Relaxed structures from a DFT study of the intrinsic stacking fault on (111) in a random fcc Al0.917Zn0.083 alloy

They can include metastable forms and reference structures, such as a clean host or a free molecule. Learned potentials proposed many of the starting structures, and made any amorphous part.

The alloy (Al66Zn6), relaxed in r2SCAN:
72
Lattice="8.457 -4.8827 0 0 9.7654 0 -1.4095 0.8138 13.8749" pbc="T T T"
Al 7.03 -0.811 1.139
Al 5.632 1.613 1.145
Al 5.624 -3.241 1.161
Al 1.417 -0.811 1.15
Zn 4.23 -0.811 1.177
Al -0.004 1.63 1.152
Al 2.822 1.621 1.151
Al 1.409 4.07 1.153
Al 4.227 4.068 1.152
Al 7.044 4.068 1.151
Al 0.002 6.511 1.151
Al 2.83 6.523 1.161
Zn 4.227 -2.437 3.494
Al 7.04 -2.442 3.466
Al 2.827 -0.012 3.466
Al 5.629 -0.012 3.462
Al 1.413 2.44 3.473
Al 4.226 2.441 3.476
Al 7.043 2.437 3.468
Al -0.002 4.881 3.464
Al 2.826 4.889 3.473
Al 5.63 4.891 3.465
Al 1.419 7.324 3.467
Al -0.001 9.765 3.465
Al 2.821 -1.629 5.77
Al 5.635 -1.631 5.768
Al 1.414 0.82 5.769
Al 4.228 0.819 5.774
Al 7.044 0.815 5.773
Zn 2.822 3.249 5.769
Al 0.007 3.256 5.769
Al 5.63 3.251 5.771
Al 1.414 5.689 5.77
Al 4.224 5.687 5.772
Al 7.044 5.695 5.771
Al -0.001 8.138 5.767
Al 1.408 -0.813 8.078
Al 4.232 -0.804 8.079
Al 7.048 -0.808 8.08
Al 0.002 1.627 8.083
Al 2.826 1.629 8.077
Zn 5.64 1.627 8.075
Al 1.419 4.062 8.074
Al 4.23 4.058 8.075
Al 7.04 4.061 8.082
Al -0.005 6.509 8.082
Al 2.818 6.511 8.084
Al 5.64 6.508 8.084
Al 4.229 -2.438 10.383
Al 7.057 -2.439 10.386
Al 0.006 0.007 10.385
Al 2.819 0.01 10.39
Al 5.634 0.008 10.377
Zn 1.416 2.437 10.36
Al 4.226 2.437 10.369
Al 7.044 2.44 10.378
Al 0.006 4.876 10.385
Al 2.818 4.872 10.382
Al 5.638 4.882 10.387
Al 1.409 7.327 10.386
Al 7.052 -4.068 12.701
Al 2.824 -1.608 12.715
Al 5.635 -1.62 12.696
Al 1.424 0.817 12.702
Zn 4.221 0.818 12.674
Al 7.037 0.813 12.696
Al 2.821 3.249 12.69
Al 5.631 3.249 12.697
Al 0.007 3.252 12.694
Al 1.41 5.7 12.701
Al 4.228 5.701 12.7
Al -0.001 8.139 12.698

The alloy (Al66Zn6), relaxed in r2SCAN:
72
Lattice="8.457 -4.8827 0 0 9.7654 0 0 -1.6276 13.8754" pbc="T T T"
Al 7.044 -4.065 1.138
Al 2.826 -1.63 1.134
Zn 5.636 -1.632 1.106
Al 8.45 -1.631 1.133
Al 1.414 0.811 1.131
Al 4.238 0.802 1.127
Al 7.035 0.802 1.122
Al 2.821 3.252 1.131
Al 5.638 3.258 1.141
Al 8.456 3.252 1.133
Al 1.405 5.694 1.133
Al 4.233 5.7 1.137
Al 8.452 -4.88 3.46
Al 4.232 -2.439 3.457
Al 7.045 -2.441 3.459
Al 2.827 0.002 3.469
Al 5.635 -0.007 3.454
Al 8.453 0 3.462
Al 1.413 2.442 3.461
Al 4.235 2.439 3.469
Al 7.04 2.442 3.46
Al 2.825 4.885 3.46
Zn 5.636 4.894 3.481
Al 1.406 7.327 3.46
Al 7.047 -4.068 5.773
Al 2.822 -1.621 5.779
Al 5.637 -1.619 5.779
Al 1.42 0.815 5.778
Zn 4.234 0.81 5.805
Al 7.037 0.81 5.781
Al 2.826 3.247 5.777
Al 0 3.256 5.781
Al 5.633 3.251 5.774
Al 8.454 3.255 5.775
Al 1.408 5.697 5.772
Al 4.23 5.7 5.775
Al 5.641 -3.245 8.079
Al 8.455 -3.247 8.077
Al 1.413 -0.812 8.084
Al 4.232 -0.811 8.086
Zn 7.045 -0.815 8.083
Al 2.823 1.622 8.084
Al 5.64 1.62 8.079
Al 8.452 1.622 8.077
Al 1.401 4.067 8.077
Al 4.228 4.068 8.079
Al 7.05 4.069 8.077
Al 2.816 6.51 8.077
Al 4.227 -2.433 10.392
Al 7.044 -2.435 10.387
Al 0.01 0.004 10.391
Zn 2.825 0 10.386
Al 5.635 -0.003 10.381
Al 8.453 -0.001 10.384
Al 1.413 2.434 10.393
Al 4.225 2.433 10.391
Al 7.049 2.443 10.391
Al 2.815 4.885 10.391
Al 5.639 4.886 10.389
Al 1.414 7.33 10.392
Al 7.04 -4.056 12.694
Al 2.829 -1.625 12.686
Zn 5.636 -1.627 12.665
Al 8.445 -1.628 12.689
Al 1.41 0.812 12.688
Al 4.231 0.802 12.685
Al 7.041 0.804 12.689
Al 2.817 3.256 12.696
Al 5.638 3.254 12.699
Al 1.412 5.696 12.694
Al 4.236 5.708 12.695
Al 0.003 8.14 12.696

The alloy (Al66Zn6), relaxed in r2SCAN:
72
Lattice="8.457 -4.8827 0 0 9.7654 0 1.4095 0.8138 13.8733" pbc="T T T"
Zn 5.639 -1.628 1.103
Al 8.449 -1.629 1.129
Al 1.412 0.813 1.128
Al 4.24 0.8 1.115
Al 7.038 0.799 1.118
Al 2.822 3.253 1.125
Al 5.639 3.254 1.131
Al 8.459 3.255 1.127
Al 1.411 5.696 1.128
Al 4.241 5.71 1.132
Al 7.041 5.709 1.131
Al 2.832 8.137 1.128
Al 8.45 -3.258 3.447
Al 4.242 -0.826 3.431
Al 7.035 -0.825 3.431
Al 2.825 1.624 3.439
Al 5.64 1.629 3.446
Al 8.454 1.625 3.445
Al 1.408 4.067 3.443
Al 4.237 4.069 3.446
Al 7.048 4.07 3.444
Al 2.831 6.505 3.447
Zn 5.642 6.502 3.422
Al 1.415 8.949 3.442
Al 5.637 -1.636 5.756
Al 8.454 -1.627 5.768
Al 1.41 0.814 5.771
Al 4.234 0.816 5.773
Al 7.044 0.818 5.775
Al 2.826 3.255 5.771
Zn 5.641 3.257 5.789
Al 8.448 3.253 5.773
Al 1.402 5.7 5.776
Al 4.23 5.691 5.77
Al 7.041 5.692 5.768
Al 2.816 8.136 5.768
Al 8.458 -3.254 8.085
Al 4.229 -0.813 8.084
Al 7.047 -0.802 8.087
Al 2.824 1.631 8.091
Al 5.641 1.634 8.096
Zn 8.445 1.632 8.107
Al 1.405 4.077 8.083
Al 4.232 4.063 8.09
Al 7.047 4.062 8.084
Al 2.807 6.507 8.086
Al 5.635 6.51 8.082
Al 1.403 8.947 8.083
Al 7.048 -2.439 10.387
Al 2.827 0.009 10.386
Al 5.639 0.011 10.395
Al 8.449 0.008 10.392
Al 1.417 2.446 10.387
Zn 4.23 2.444 10.39
Al 7.04 2.441 10.389
Al 2.819 4.878 10.39
Al 5.634 4.874 10.388
Al 8.459 4.884 10.389
Al 1.405 7.325 10.385
Al 4.228 7.325 10.389
Al 5.647 -1.613 12.702
Al 8.451 -1.615 12.7
Al 1.411 0.817 12.701
Al 4.236 0.818 12.694
Zn 7.047 0.819 12.691
Al 5.639 3.249 12.694
Al 8.451 3.247 12.697
Al 2.82 3.252 12.697
Al 1.399 5.696 12.696
Al 4.229 5.7 12.702
Al 7.047 5.699 12.698
Al 2.821 8.14 12.698

The alloy (Al66Zn6), relaxed in r2SCAN:
72
Lattice="8.457 -4.8827 0 0 9.7654 0 -1.4095 0.8138 13.8735" pbc="T T T"
Al 7.038 -4.055 1.138
Al 2.826 -1.629 1.136
Zn 5.637 -1.624 1.124
Al 1.41 0.812 1.134
Al 4.238 0.802 1.127
Al 7.038 0.8 1.127
Al -0.007 3.254 1.136
Al 2.821 3.255 1.133
Al 5.638 3.256 1.135
Al 1.41 5.696 1.137
Al 4.237 5.712 1.135
Al -0.002 8.135 1.134
Zn 5.634 -3.253 3.413
Al 4.237 -0.826 3.424
Al 7.036 -0.825 3.425
Al -0.01 1.626 3.441
Al 2.823 1.626 3.431
Al 5.634 1.625 3.441
Al 1.41 4.067 3.437
Al 4.234 4.073 3.434
Al 7.04 4.075 3.437
Al -0.005 6.507 3.437
Al 2.829 6.508 3.442
Al 1.409 8.95 3.438
Al 4.233 -2.441 5.745
Al 7.039 -2.444 5.745
Al 2.821 0.005 5.746
Zn 4.228 2.433 5.726
Al -0.002 4.883 5.75
Al 5.631 4.877 5.745
Al 5.633 0.01 5.756
Al 1.415 2.439 5.757
Al 7.03 2.435 5.759
Al 2.826 4.876 5.753
Al 1.407 7.325 5.752
Al -0.009 9.764 5.756
Al 1.414 -0.81 8.078
Al 4.234 -0.807 8.084
Al 7.044 -0.811 8.08
Al 0.008 1.628 8.085
Al 2.834 1.632 8.077
Zn 5.637 1.627 8.099
Al 1.414 4.063 8.083
Al 4.233 4.051 8.069
Al 7.046 4.061 8.081
Al -0.006 6.511 8.079
Al 2.821 6.511 8.08
Al 5.64 6.507 8.074
Al 4.231 -2.439 10.397
Al 7.053 -2.44 10.396
Al 0.009 0.006 10.395
Al 2.822 0.013 10.402
Al 5.634 0.007 10.408
Zn 1.416 2.44 10.414
Al 4.226 2.438 10.39
Al 7.046 2.44 10.392
Al 0.001 4.878 10.393
Al 2.817 4.874 10.394
Al 5.637 4.882 10.394
Al 1.41 7.329 10.392
Al 7.045 -4.067 12.698
Al 2.828 -1.61 12.702
Al 5.628 -1.614 12.706
Al 1.417 0.819 12.696
Zn 4.225 0.82 12.7
Al 7.04 0.817 12.695
Al 2.821 3.248 12.697
Al 5.633 3.246 12.695
Al -0.002 3.256 12.695
Al 1.41 5.703 12.697
Al 4.229 5.698 12.696
Al 0.004 8.14 12.696

The alloy (Al66Zn6), relaxed in r2SCAN:
72
Lattice="8.457 -4.8827 0 0 9.7654 0 0 -1.6276 13.8708" pbc="T T T"
Al 7.038 -4.051 1.14
Al 2.823 -1.628 1.132
Zn 5.636 -1.626 1.141
Al 8.451 -1.626 1.131
Al 1.408 0.815 1.132
Al 4.234 0.802 1.131
Al 7.04 0.802 1.13
Al 2.822 3.254 1.133
Al 5.64 3.254 1.133
Al 8.455 3.255 1.133
Al 1.411 5.697 1.132
Al 4.238 5.71 1.14
Zn 5.636 -3.252 3.44
Al 8.451 -3.256 3.447
Al 1.41 -0.814 3.444
Al 4.236 -0.827 3.433
Al 7.038 -0.825 3.435
Al 2.823 1.623 3.442
Al 5.638 1.625 3.442
Al 8.454 1.623 3.443
Al 1.409 4.068 3.443
Al 4.233 4.074 3.445
Al 7.045 4.079 3.443
Al 2.825 6.506 3.447
Al 4.231 -2.446 5.736
Al 7.044 -2.443 5.734
Al 0 -0.001 5.75
Al 2.825 0.001 5.749
Al 5.637 0.001 5.741
Al 8.452 -0.002 5.744
Al 1.417 2.441 5.747
Zn 4.234 2.43 5.725
Al 7.041 2.436 5.745
Al 2.825 4.87 5.749
Al 5.635 4.872 5.74
Al 1.41 7.321 5.746
Zn 7.045 0.812 8.035
Al 7.048 -4.067 8.059
Al 2.817 -1.628 8.065
Al 5.638 -1.623 8.061
Al 1.417 0.812 8.07
Al 4.229 0.809 8.062
Al 2.829 3.245 8.055
Al 5.639 3.246 8.054
Al 8.453 3.249 8.06
Al 0 3.258 8.057
Al 1.404 5.693 8.06
Al 4.23 5.693 8.06
Al 4.23 -2.433 10.397
Al 7.038 -2.431 10.397
Al 0.007 0.006 10.39
Zn 2.827 -0.002 10.41
Al 5.637 0.005 10.383
Al 8.448 0.004 10.377
Al 1.409 2.437 10.389
Al 4.227 2.437 10.383
Al 7.051 2.443 10.381
Al 2.817 4.883 10.389
Al 5.638 4.89 10.391
Al 1.414 7.328 10.387
Al 7.038 -4.05 12.714
Al 2.826 -1.623 12.699
Zn 5.633 -1.621 12.726
Al 8.448 -1.626 12.697
Al 1.412 0.814 12.7
Al 4.229 0.808 12.702
Al 7.043 0.809 12.695
Al 2.82 3.259 12.705
Al 5.639 3.263 12.703
Al 8.456 3.262 12.703
Al 1.409 5.698 12.7
Al 4.236 5.716 12.714

The alloy (Al66Zn6), relaxed in r2SCAN:
72
Lattice="8.457 -4.8827 0 0 9.7654 0 1.4095 0.8138 13.8763" pbc="T T T"
Al 8.448 -1.627 1.136
Al 1.409 0.813 1.132
Al 4.237 0.799 1.139
Al 7.037 0.799 1.135
Al 2.821 3.253 1.138
Al 5.637 3.255 1.137
Al 8.453 3.256 1.136
Al 1.409 5.697 1.135
Al 4.236 5.713 1.146
Al 7.035 5.712 1.145
Al 2.826 8.139 1.136
Zn 5.637 -1.626 1.167
Al 8.45 -3.255 3.442
Al 4.236 -0.828 3.438
Al 7.04 -0.824 3.438
Al 2.823 1.626 3.443
Al 5.636 1.625 3.443
Al 8.454 1.626 3.438
Al 1.409 4.069 3.438
Al 4.235 4.073 3.442
Al 7.041 4.076 3.438
Al 2.83 6.509 3.442
Al 1.411 8.953 3.44
Zn 5.637 6.507 3.451
Al 7.045 -2.445 5.745
Al 5.638 0.005 5.749
Al 8.456 -0.001 5.748
Zn 4.231 2.436 5.744
Al 7.039 2.437 5.748
Al 1.41 7.323 5.749
Al 2.824 0.005 5.752
Al 1.418 2.44 5.753
Al 2.824 4.874 5.754
Al 5.633 4.874 5.751
Al 8.455 4.879 5.755
Al 4.232 7.321 5.75
Al 4.234 0.818 8.048
Zn 7.047 0.808 8.033
Al 2.824 3.249 8.049
Al 5.638 3.24 8.046
Al 5.645 -1.618 8.051
Al 8.456 -1.621 8.052
Al 1.413 0.816 8.059
Al 8.452 3.245 8.054
Al 1.406 5.697 8.054
Al 4.231 5.695 8.058
Al 7.048 5.693 8.053
Al 2.821 8.141 8.055
Zn 2.82 1.631 10.347
Al 8.463 -3.253 10.37
Al 4.232 -0.803 10.37
Al 7.049 -0.802 10.378
Al 5.642 1.62 10.363
Al 8.448 1.625 10.367
Al 1.412 4.069 10.37
Al 4.227 4.062 10.37
Al 7.045 4.063 10.37
Al 2.818 6.514 10.371
Al 5.64 6.513 10.37
Al 1.411 8.959 10.371
Al 5.648 -1.613 12.71
Al 8.444 -1.615 12.709
Al 1.409 0.819 12.695
Al 4.231 0.821 12.689
Zn 7.046 0.814 12.722
Al 5.636 3.247 12.699
Al 8.456 3.249 12.698
Al 2.813 3.253 12.692
Al 1.4 5.7 12.694
Al 4.229 5.7 12.699
Al 7.046 5.7 12.698
Al 2.821 8.143 12.698

The alloy (Al66Zn6), relaxed in r2SCAN:
72
Lattice="8.4565 -4.8824 0 0 9.7647 0 -1.4094 0.8137 13.8745" pbc="T T T"
Al 5.636 -3.253 1.143
Al 4.223 -0.816 1.147
Al 2.817 1.62 1.15
Al 2.817 6.514 1.146
Zn 1.414 -0.814 1.178
Al 7.049 -0.817 1.153
Al 0.005 1.613 1.157
Al 5.642 1.63 1.151
Al 1.41 4.063 1.153
Al 4.231 4.068 1.151
Al 7.064 4.074 1.162
Al 0.006 6.515 1.151
Al 4.229 -2.442 3.461
Al 7.055 -2.449 3.474
Zn 0.001 0.002 3.494
Al 2.805 -0.001 3.465
Al 5.638 0.002 3.463
Al 1.402 2.434 3.474
Al 4.227 2.439 3.466
Al 7.053 2.451 3.47
Al 0.002 4.881 3.471
Al 2.816 4.881 3.463
Al 5.649 4.883 3.47
Al 1.402 7.337 3.466
Al 7.051 -4.067 5.778
Al 5.646 -1.629 5.769
Al 1.403 0.819 5.767
Al 4.228 0.818 5.768
Al 7.051 0.807 5.766
Zn -0.002 3.25 5.773
Al 2.812 3.254 5.768
Al 5.641 3.258 5.775
Al 1.401 5.689 5.768
Al 4.226 5.696 5.768
Al -0.004 8.143 5.772
Al 2.815 8.138 5.77
Al 4.23 -0.814 8.08
Al 7.05 -0.82 8.075
Al -0.004 1.626 8.073
Al 2.821 1.63 8.082
Al 5.643 1.634 8.082
Al 1.406 4.066 8.075
Al 4.236 4.07 8.082
Zn 7.05 4.07 8.075
Al -0.006 6.516 8.082
Al 2.818 6.508 8.082
Al 5.643 6.504 8.08
Al 1.399 8.954 8.08
Al 4.234 -2.439 10.384
Zn 7.048 -2.448 10.354
Al -0.007 0.005 10.38
Al 2.815 0 10.384
Al 5.641 -0.01 10.382
Al 1.402 2.442 10.379
Al 4.228 2.443 10.387
Al 7.046 2.442 10.377
Al -0.006 4.874 10.381
Al 2.821 4.885 10.384
Al 5.646 4.89 10.378
Al 1.409 7.324 10.386
Al 7.055 -4.069 12.704
Zn 2.81 -1.62 12.678
Al 5.636 -1.634 12.69
Al 1.406 0.812 12.702
Al 4.223 0.81 12.699
Al 7.045 0.811 12.698
Al -0.005 3.249 12.69
Al 2.818 3.259 12.699
Al 5.639 3.258 12.697
Al 1.41 5.702 12.699
Al 4.231 5.703 12.699
Al 0.001 8.14 12.7

The alloy (Al66Zn6), relaxed in r2SCAN:
72
Lattice="8.4565 -4.8824 0 0 9.7647 0 0 -1.6275 13.874" pbc="T T T"
Al 7.048 -4.068 1.132
Zn 2.816 -1.628 1.108
Al 5.621 -1.631 1.123
Al 8.456 -1.627 1.131
Al 1.414 0.807 1.134
Al 4.222 0.808 1.134
Al 7.046 0.812 1.133
Al 2.819 3.26 1.132
Al 5.64 3.257 1.133
Al 1.416 5.713 1.145
Al 4.223 5.715 1.123
Al 0.016 8.135 1.139
Al 4.208 -2.435 3.444
Al 7.044 -2.44 3.458
Al 0.004 -0.004 3.47
Al 2.809 -0.011 3.457
Al 5.637 0.001 3.461
Al 1.409 2.433 3.465
Al 4.225 2.437 3.458
Al 7.056 2.445 3.462
Al 0.006 4.891 3.463
Al 2.814 4.889 3.463
Al 5.634 4.885 3.46
Zn 1.41 7.333 3.486
Al 7.057 -4.073 5.777
Al 2.81 -1.622 5.769
Al 5.635 -1.626 5.773
Zn 1.41 0.806 5.799
Al 4.219 0.812 5.774
Al 7.05 0.816 5.781
Al 0.003 3.247 5.774
Al 2.812 3.248 5.774
Al 5.638 3.254 5.772
Al 1.405 5.703 5.783
Al 4.226 5.697 5.776
Al 0.005 8.138 5.79
Al 5.638 -3.254 8.075
Al 1.405 -0.819 8.082
Al 4.228 -0.812 8.08
Al 7.051 -0.81 8.076
Al 0.002 1.616 8.085
Al 2.818 1.625 8.076
Al 5.648 1.63 8.077
Al 1.404 4.071 8.079
Al 4.229 4.066 8.075
Al 7.056 4.061 8.084
Zn 0 6.508 8.084
Al 2.809 6.512 8.08
Al 4.229 -2.444 10.389
Al 7.051 -2.449 10.389
Zn 0.004 -0.006 10.389
Al 2.811 -0.001 10.39
Al 5.638 0.001 10.392
Al 1.405 2.436 10.39
Al 4.232 2.443 10.388
Al 7.055 2.446 10.388
Al 0.001 4.885 10.386
Al 2.823 4.883 10.391
Al 5.649 4.882 10.386
Al 1.405 7.326 10.385
Al 7.038 -4.071 12.686
Al 2.826 -1.64 12.693
Al 5.633 -1.636 12.692
Al 1.409 0.81 12.686
Al 4.229 0.815 12.693
Al 7.053 0.816 12.691
Al 0.003 3.256 12.695
Al 2.823 3.262 12.692
Al 5.635 3.266 12.693
Al 1.425 5.698 12.696
Zn 4.226 5.7 12.665
Al 0.002 8.139 12.682

The alloy (Al66Zn6), relaxed in r2SCAN:
72
Lattice="8.4565 -4.8824 0 0 9.7647 0 1.4094 0.8137 13.8753" pbc="T T T"
Al 5.62 -1.626 1.118
Al 8.457 -1.63 1.125
Al 1.418 0.799 1.124
Al 4.224 0.808 1.127
Al 7.046 0.815 1.128
Al 2.819 3.255 1.131
Al 5.639 3.259 1.127
Al 8.475 3.257 1.128
Al 1.414 5.704 1.127
Al 4.22 5.715 1.118
Al 7.047 5.697 1.126
Zn 2.818 8.139 1.096
Al 8.464 -3.257 3.44
Al 4.21 -0.815 3.43
Al 7.044 -0.813 3.44
Al 5.632 1.629 3.441
Al 8.458 1.638 3.445
Al 1.414 4.073 3.447
Al 4.224 4.072 3.445
Al 7.053 4.067 3.441
Al 2.814 6.527 3.43
Al 5.635 6.513 3.441
Zn 1.41 8.952 3.418
Al 2.812 1.628 3.45
Al 5.634 -1.628 5.769
Al 8.463 -1.629 5.77
Al 1.414 0.807 5.777
Al 4.217 0.816 5.769
Al 7.045 0.816 5.769
Zn 2.815 3.256 5.792
Al 5.631 3.257 5.768
Al 8.463 3.261 5.772
Al 1.408 5.694 5.769
Al 4.223 5.692 5.769
Al 7.053 5.695 5.769
Al 2.808 8.142 5.761
Al 8.469 -3.262 8.093
Al 4.216 -0.815 8.088
Al 7.047 -0.816 8.082
Al 2.812 1.625 8.091
Al 5.634 1.627 8.085
Al 8.458 1.631 8.085
Al 1.412 4.061 8.09
Al 4.225 4.067 8.08
Al 7.058 4.068 8.085
Al 2.813 6.515 8.087
Al 5.64 6.508 8.086
Zn 1.414 8.949 8.106
Al 7.057 -2.442 10.388
Al 2.815 0.002 10.39
Al 5.638 -0.005 10.389
Al 8.462 -0.009 10.385
Zn 1.413 2.436 10.395
Al 4.222 2.44 10.387
Al 7.048 2.44 10.39
Al 2.816 4.874 10.386
Al 5.642 4.883 10.384
Al 8.465 4.887 10.391
Al 1.411 7.323 10.391
Al 4.233 7.324 10.394
Zn 5.641 -1.628 12.688
Al 8.45 -1.631 12.697
Al 1.412 0.814 12.695
Al 4.237 0.8 12.701
Al 7.042 0.804 12.697
Al 2.818 3.251 12.696
Al 5.636 3.255 12.699
Al 8.459 3.257 12.701
Al 1.409 5.696 12.701
Al 4.232 5.702 12.696
Al 7.044 5.705 12.7
Al 2.831 8.138 12.701

The alloy (Al66Zn6), relaxed in r2SCAN:
72
Lattice="8.4565 -4.8824 0 0 9.7647 0 -1.4094 0.8137 13.8698" pbc="T T T"
Zn 2.818 -1.625 1.127
Al 5.621 -1.629 1.128
Al 1.417 0.803 1.137
Al 4.226 0.81 1.136
Al 7.046 0.813 1.136
Al -0.001 3.252 1.135
Al 2.818 3.257 1.136
Al 5.638 3.257 1.135
Al 1.412 5.702 1.137
Al 4.218 5.713 1.128
Al 7.047 5.694 1.135
Al 0.014 8.138 1.138
Al 5.631 -3.252 3.435
Zn 1.407 -0.806 3.412
Al 4.208 -0.81 3.424
Al 7.043 -0.813 3.434
Al 0.004 1.624 3.436
Al 2.811 1.624 3.44
Al 5.636 1.629 3.439
Al 1.408 4.067 3.438
Al 4.223 4.073 3.435
Al 7.054 4.07 3.443
Al 0.003 6.518 3.441
Al 2.807 6.527 3.424
Al 4.222 -2.438 5.747
Al 2.811 0.003 5.742
Al 5.638 0.002 5.75
Zn 1.407 2.434 5.728
Al 0.004 4.881 5.75
Al 2.81 4.88 5.749
Al 1.405 7.337 5.741
Al 7.052 -2.442 5.756
Al -0.004 0.003 5.755
Al 4.223 2.44 5.751
Al 7.048 2.451 5.762
Al 5.635 4.88 5.757
Al 1.405 -0.811 8.077
Al 4.231 -0.817 8.078
Al 7.051 -0.827 8.084
Al 0.004 1.625 8.076
Al 2.82 1.629 8.074
Al 5.643 1.63 8.078
Al 1.408 4.061 8.068
Al 4.235 4.069 8.078
Zn 7.05 4.069 8.103
Al -0.003 6.512 8.081
Al 2.817 6.51 8.08
Al 5.645 6.504 8.084
Zn 7.054 -2.452 10.413
Al 4.239 -2.444 10.398
Al 0 0.002 10.397
Al 2.821 -0.005 10.402
Al 5.646 -0.011 10.389
Al 1.405 2.437 10.389
Al 4.231 2.439 10.392
Al 7.052 2.444 10.394
Al -0.003 4.876 10.391
Al 2.82 4.882 10.388
Al 5.646 4.885 10.393
Al 1.413 7.326 10.404
Al 7.049 -4.07 12.696
Zn 2.817 -1.624 12.698
Al 5.631 -1.629 12.693
Al 1.417 0.801 12.705
Al 4.229 0.806 12.691
Al 7.048 0.813 12.694
Al 0.002 3.249 12.696
Al 2.819 3.254 12.694
Al 5.643 3.255 12.695
Al 1.414 5.701 12.69
Al 4.221 5.704 12.695
Al 0.014 8.14 12.703

The alloy (Al66Zn6), relaxed in r2SCAN:
72
Lattice="8.4565 -4.8824 0 0 9.7647 0 0 -1.6275 13.8725" pbc="T T T"
Al 7.047 -4.068 1.131
Zn 2.816 -1.625 1.141
Al 5.621 -1.627 1.13
Al 8.455 -1.629 1.133
Al 1.415 0.799 1.139
Al 4.226 0.807 1.13
Al 7.047 0.813 1.129
Al 2.82 3.254 1.132
Al 5.641 3.255 1.132
Al 1.414 5.701 1.13
Al 4.221 5.711 1.127
Al 0.017 8.139 1.138
Al 5.636 -3.254 3.443
Zn 1.406 -0.808 3.439
Al 4.209 -0.813 3.437
Al 7.042 -0.811 3.442
Al 0.005 1.622 3.442
Al 2.811 1.623 3.443
Al 5.634 1.625 3.443
Al 1.409 4.07 3.444
Al 4.228 4.072 3.441
Al 7.058 4.069 3.444
Al 0.001 6.518 3.444
Al 2.812 6.526 3.433
Al 4.225 -2.442 5.742
Al 7.056 -2.443 5.745
Al 0.004 0.001 5.749
Al 2.806 0.003 5.737
Al 5.633 0.002 5.746
Zn 1.407 2.435 5.725
Al 4.218 2.436 5.744
Al 7.049 2.441 5.747
Al 0.004 4.879 5.746
Al 2.815 4.878 5.743
Al 5.639 4.882 5.744
Al 1.405 7.331 5.731
Zn 0.001 8.138 8.039
Al 7.06 -4.082 8.07
Al 2.81 -1.629 8.055
Al 5.637 -1.629 8.059
Al 1.398 0.803 8.062
Al 4.223 0.812 8.061
Al 7.049 0.819 8.06
Al 0.003 3.249 8.056
Al 2.814 3.248 8.054
Al 5.645 3.253 8.057
Al 1.409 5.7 8.059
Al 4.23 5.692 8.065
Al 7.049 -2.451 10.385
Al 4.226 -2.445 10.394
Zn 0.007 -0.004 10.412
Al 2.814 0.001 10.392
Al 5.638 0.002 10.387
Al 1.409 2.435 10.382
Al 4.234 2.448 10.383
Al 7.061 2.453 10.379
Al 0.001 4.884 10.389
Al 2.825 4.888 10.394
Al 5.646 4.886 10.393
Al 1.403 7.333 10.383
Al 7.041 -4.071 12.704
Al 2.825 -1.641 12.715
Al 5.634 -1.637 12.697
Al 1.409 0.81 12.708
Al 4.23 0.814 12.701
Al 7.052 0.816 12.702
Al 0.001 3.253 12.702
Al 2.826 3.263 12.697
Al 5.636 3.264 12.701
Al 1.425 5.701 12.713
Zn 4.228 5.701 12.725
Al 0.004 8.139 12.698

The alloy (Al66Zn6), relaxed in r2SCAN:
72
Lattice="8.4565 -4.8824 0 0 9.7647 0 1.4094 0.8137 13.8723" pbc="T T T"
Al 5.62 -1.631 1.134
Al 8.457 -1.631 1.141
Al 4.222 0.802 1.138
Al 7.047 0.813 1.138
Al 2.819 3.252 1.138
Al 5.637 3.253 1.139
Al 8.474 3.256 1.148
Al 1.415 5.702 1.137
Al 4.221 5.708 1.135
Al 7.048 5.695 1.135
Al 1.416 0.797 1.151
Zn 2.819 8.136 1.162
Al 8.461 -3.259 3.445
Al 4.211 -0.814 3.437
Al 7.044 -0.812 3.437
Al 2.811 1.623 3.445
Al 5.634 1.627 3.441
Al 8.462 1.637 3.443
Al 1.412 4.067 3.442
Al 4.225 4.069 3.438
Al 7.057 4.07 3.442
Al 2.811 6.522 3.438
Al 5.636 6.511 3.441
Zn 1.406 8.954 3.448
Al 2.809 0.004 5.744
Al 5.637 0.001 5.75
Al 8.461 -0.002 5.749
Zn 1.407 2.441 5.749
Al 5.636 4.881 5.749
Al 8.46 4.889 5.75
Al 1.406 7.334 5.746
Al 7.057 -2.442 5.75
Al 4.216 2.439 5.753
Al 7.048 2.446 5.754
Al 2.811 4.878 5.752
Al 4.226 7.324 5.752
Al 8.46 -1.633 8.049
Al 1.403 0.814 8.043
Al 2.813 3.252 8.048
Zn 8.458 3.267 8.031
Al 5.639 -1.625 8.057
Al 4.227 0.814 8.054
Al 7.056 0.823 8.053
Al 5.645 3.258 8.056
Al 1.404 5.704 8.056
Al 4.227 5.696 8.054
Al 7.054 5.693 8.055
Al 2.809 8.144 8.051
Zn 8.453 -3.256 10.349
Al 4.237 -0.817 10.382
Al 7.051 -0.818 10.369
Al 2.814 1.624 10.366
Al 5.641 1.629 10.37
Al 8.457 1.636 10.363
Al 1.406 4.062 10.367
Al 4.228 4.068 10.368
Al 7.054 4.075 10.366
Al 2.82 6.513 10.37
Al 5.645 6.513 10.37
Al 1.408 8.956 10.363
Zn 5.643 -1.635 12.716
Al 8.453 -1.635 12.692
Al 1.407 0.813 12.693
Al 4.232 0.796 12.707
Al 7.046 0.801 12.691
Al 2.819 3.248 12.699
Al 5.637 3.249 12.697
Al 8.46 3.256 12.694
Al 1.412 5.696 12.696
Al 4.235 5.701 12.691
Al 7.046 5.697 12.694
Al 2.835 8.142 12.707
